Relaxed structures from a DFT study of a single Cu adatom at a B step (with a triangular microfacet), with Bi in every second site of its edge, of Cu(111)

They can include metastable forms and reference structures, such as a clean host or a free molecule. Learned potentials proposed many of the starting structures, and made any amorphous part.

A clean slab (Bi2Cu94), relaxed in r2SCAN+rVV10 with the first 48 atoms held:
96
Lattice="10.0709 0 0 0 11.8092 0 0 0 24.2" pbc="T T F"
Cu 0 4.294 2
Cu 2.518 4.294 2
Cu 5.035 4.294 2
Cu 7.553 4.294 2
Cu 1.259 6.441 2.38
Cu 3.777 6.441 2.38
Cu 6.294 6.441 2.38
Cu 8.812 6.441 2.38
Cu 0 8.588 2.759
Cu 2.518 8.588 2.759
Cu 5.035 8.588 2.759
Cu 7.553 8.588 2.759
Cu 1.259 10.736 3.139
Cu 3.777 10.736 3.139
Cu 6.294 10.736 3.139
Cu 8.812 10.736 3.139
Cu 0 1.074 3.518
Cu 2.518 1.074 3.518
Cu 5.035 1.074 3.518
Cu 7.553 1.074 3.518
Cu 1.259 3.221 3.898
Cu 3.777 3.221 3.898
Cu 6.294 3.221 3.898
Cu 8.812 3.221 3.898
Cu 0 5.368 4.277
Cu 2.518 5.368 4.277
Cu 5.035 5.368 4.277
Cu 7.553 5.368 4.277
Cu 1.259 7.515 4.657
Cu 3.777 7.515 4.657
Cu 6.294 7.515 4.657
Cu 8.812 7.515 4.657
Cu 0 9.662 5.037
Cu 2.518 9.662 5.037
Cu 5.035 9.662 5.037
Cu 7.553 9.662 5.037
Cu 1.259 0 5.416
Cu 3.777 0 5.416
Cu 6.294 0 5.416
Cu 8.812 0 5.416
Cu 0 2.147 5.796
Cu 2.518 2.147 5.796
Cu 5.035 2.147 5.796
Cu 7.553 2.147 5.796
Cu 1.259 4.294 6.175
Cu 3.777 4.294 6.175
Cu 6.294 4.294 6.175
Cu 8.812 4.294 6.175
Cu 2.519 6.447 6.544
Cu 5.034 6.447 6.544
Cu 7.555 6.447 6.544
Cu 10.069 6.447 6.544
Cu 1.259 8.574 6.934
Cu 3.777 8.579 6.921
Cu 6.294 8.574 6.934
Cu 8.812 8.579 6.921
Cu 2.52 10.717 7.299
Cu 5.034 10.717 7.299
Cu 7.555 10.717 7.299
Cu 10.069 10.717 7.299
Cu 1.259 1.054 7.667
Cu 3.777 1.06 7.671
Cu 6.294 1.054 7.667
Cu 8.812 1.06 7.671
Cu -0.001 3.212 8.056
Cu 2.519 3.212 8.056
Cu 5.035 3.212 8.056
Cu 7.554 3.212 8.056
Cu 1.259 5.367 8.398
Cu 3.777 5.392 8.445
Cu 6.294 5.367 8.398
Cu 8.812 5.392 8.445
Cu 2.523 7.56 8.844
Cu 5.03 7.56 8.844
Cu 7.559 7.56 8.844
Cu 10.066 7.56 8.844
Cu 1.259 9.68 9.197
Cu 3.777 9.685 9.198
Cu 6.294 9.68 9.197
Cu 8.812 9.685 9.198
Cu 0.002 11.804 9.555
Cu 2.515 11.804 9.555
Cu 5.038 11.804 9.555
Cu 7.551 11.804 9.555
Cu 1.259 2.123 9.919
Cu 3.777 2.113 9.922
Cu 6.294 2.123 9.919
Cu 8.812 2.113 9.922
Cu 2.519 4.23 10.301
Cu 5.034 4.23 10.301
Cu 7.554 4.23 10.301
Cu 10.07 4.23 10.301
Cu 1.259 6.36 10.602
Cu 6.294 6.36 10.602
Bi 3.777 6.585 11.209
Bi 8.812 6.585 11.209

A clean slab (Bi2Cu94), relaxed in PBEsol with the first 48 atoms held:
96
Lattice="10.08 0 0 0 11.8198 0 0 0 24.2218" pbc="T T F"
Cu 0 4.298 2.002
Cu 2.52 4.298 2.002
Cu 5.04 4.298 2.002
Cu 7.56 4.298 2.002
Cu 1.26 6.447 2.382
Cu 3.78 6.447 2.382
Cu 6.3 6.447 2.382
Cu 8.82 6.447 2.382
Cu 0 8.596 2.762
Cu 2.52 8.596 2.762
Cu 5.04 8.596 2.762
Cu 7.56 8.596 2.762
Cu 1.26 10.745 3.142
Cu 3.78 10.745 3.142
Cu 6.3 10.745 3.142
Cu 8.82 10.745 3.142
Cu 0 1.075 3.521
Cu 2.52 1.075 3.521
Cu 5.04 1.075 3.521
Cu 7.56 1.075 3.521
Cu 1.26 3.224 3.901
Cu 3.78 3.224 3.901
Cu 6.3 3.224 3.901
Cu 8.82 3.224 3.901
Cu 0 5.373 4.281
Cu 2.52 5.373 4.281
Cu 5.04 5.373 4.281
Cu 7.56 5.373 4.281
Cu 1.26 7.522 4.661
Cu 3.78 7.522 4.661
Cu 6.3 7.522 4.661
Cu 8.82 7.522 4.661
Cu 0 9.671 5.041
Cu 2.52 9.671 5.041
Cu 5.04 9.671 5.041
Cu 7.56 9.671 5.041
Cu 1.26 0 5.421
Cu 3.78 0 5.421
Cu 6.3 0 5.421
Cu 8.82 0 5.421
Cu 0 2.149 5.801
Cu 2.52 2.149 5.801
Cu 5.04 2.149 5.801
Cu 7.56 2.149 5.801
Cu 1.26 4.298 6.181
Cu 3.78 4.298 6.181
Cu 6.3 4.298 6.181
Cu 8.82 4.298 6.181
Cu 2.521 6.453 6.55
Cu 5.039 6.453 6.55
Cu 7.561 6.453 6.55
Cu 10.079 6.453 6.55
Cu 1.26 8.583 6.939
Cu 3.78 8.588 6.928
Cu 6.3 8.583 6.939
Cu 8.82 8.588 6.928
Cu 2.522 10.728 7.303
Cu 5.038 10.728 7.303
Cu 7.562 10.728 7.303
Cu 10.078 10.728 7.303
Cu 1.26 1.055 7.672
Cu 3.78 1.061 7.676
Cu 6.3 1.055 7.672
Cu 8.82 1.061 7.676
Cu -0.001 3.215 8.061
Cu 2.521 3.215 8.061
Cu 5.039 3.215 8.061
Cu 7.561 3.215 8.061
Cu 1.26 5.372 8.404
Cu 6.3 5.372 8.404
Cu 3.78 5.397 8.451
Cu 8.82 5.397 8.451
Cu 2.523 7.569 8.853
Cu 5.036 7.569 8.853
Cu 7.563 7.569 8.853
Cu 10.076 7.569 8.853
Cu 1.26 9.691 9.203
Cu 3.78 9.696 9.204
Cu 6.3 9.691 9.203
Cu 8.82 9.696 9.204
Cu 0.002 11.816 9.559
Cu 2.518 11.816 9.559
Cu 5.042 11.816 9.559
Cu 7.558 11.816 9.559
Cu 1.26 2.123 9.926
Cu 3.78 2.114 9.928
Cu 6.3 2.123 9.926
Cu 8.82 2.114 9.928
Cu -0.001 4.229 10.306
Cu 2.52 4.229 10.306
Cu 5.04 4.229 10.306
Cu 7.56 4.229 10.306
Cu 1.26 6.355 10.608
Cu 6.3 6.355 10.608
Bi 3.78 6.583 11.194
Bi 8.82 6.583 11.194

A clean slab (Bi2Cu94), relaxed in RPBE with the first 48 atoms held:
96
Lattice="10.3891 0 0 0 12.1823 0 0 0 24.9647" pbc="T T F"
Cu 0 4.43 2.063
Cu 2.597 4.43 2.063
Cu 5.194 4.43 2.063
Cu 7.792 4.43 2.063
Cu 1.299 6.645 2.455
Cu 3.896 6.645 2.455
Cu 6.493 6.645 2.455
Cu 9.091 6.645 2.455
Cu 0 8.86 2.846
Cu 2.597 8.86 2.846
Cu 5.194 8.86 2.846
Cu 7.792 8.86 2.846
Cu 1.299 11.075 3.238
Cu 3.896 11.075 3.238
Cu 6.493 11.075 3.238
Cu 9.091 11.075 3.238
Cu 0 1.107 3.629
Cu 2.597 1.107 3.629
Cu 5.194 1.107 3.629
Cu 7.792 1.107 3.629
Cu 1.299 3.322 4.021
Cu 3.896 3.322 4.021
Cu 6.493 3.322 4.021
Cu 9.091 3.322 4.021
Cu 0 5.537 4.413
Cu 2.597 5.537 4.413
Cu 5.194 5.537 4.413
Cu 7.792 5.537 4.413
Cu 1.299 7.752 4.804
Cu 3.896 7.752 4.804
Cu 6.493 7.752 4.804
Cu 9.091 7.752 4.804
Cu 0 9.967 5.196
Cu 2.597 9.967 5.196
Cu 5.194 9.967 5.196
Cu 7.792 9.967 5.196
Cu 1.299 0 5.587
Cu 3.896 0 5.587
Cu 6.493 0 5.587
Cu 9.091 0 5.587
Cu 0 2.215 5.979
Cu 2.597 2.215 5.979
Cu 5.194 2.215 5.979
Cu 7.792 2.215 5.979
Cu 1.299 4.43 6.37
Cu 3.896 4.43 6.37
Cu 6.493 4.43 6.37
Cu 9.091 4.43 6.37
Cu 2.599 6.651 6.748
Cu 5.193 6.651 6.748
Cu 7.794 6.651 6.748
Cu 10.387 6.651 6.748
Cu 3.896 8.848 7.137
Cu 9.091 8.848 7.137
Cu 1.299 8.842 7.152
Cu 6.493 8.842 7.152
Cu 2.599 11.059 7.52
Cu 5.192 11.059 7.52
Cu 7.794 11.059 7.52
Cu 10.387 11.059 7.52
Cu 1.299 1.089 7.903
Cu 3.896 1.097 7.908
Cu 6.493 1.089 7.903
Cu 9.091 1.097 7.908
Cu -0.001 3.315 8.306
Cu 2.598 3.315 8.306
Cu 5.194 3.315 8.306
Cu 7.793 3.315 8.306
Cu 1.299 5.539 8.659
Cu 6.493 5.539 8.659
Cu 3.896 5.564 8.705
Cu 9.091 5.564 8.705
Cu 2.603 7.802 9.128
Cu 5.189 7.802 9.128
Cu 7.798 7.802 9.128
Cu 10.383 7.802 9.128
Cu 1.299 9.993 9.471
Cu 3.896 10 9.472
Cu 6.493 9.993 9.471
Cu 9.091 10 9.472
Cu 0.003 12.181 9.847
Cu 2.594 12.181 9.847
Cu 5.198 12.181 9.847
Cu 7.789 12.181 9.847
Cu 1.299 2.192 10.226
Cu 3.896 2.179 10.23
Cu 6.493 2.192 10.226
Cu 9.091 2.179 10.23
Cu 2.599 4.358 10.623
Cu 5.193 4.358 10.623
Cu 7.793 4.358 10.623
Cu 10.388 4.358 10.623
Cu 1.299 6.547 10.932
Cu 6.493 6.547 10.932
Bi 3.896 6.756 11.536
Bi 9.091 6.756 11.536
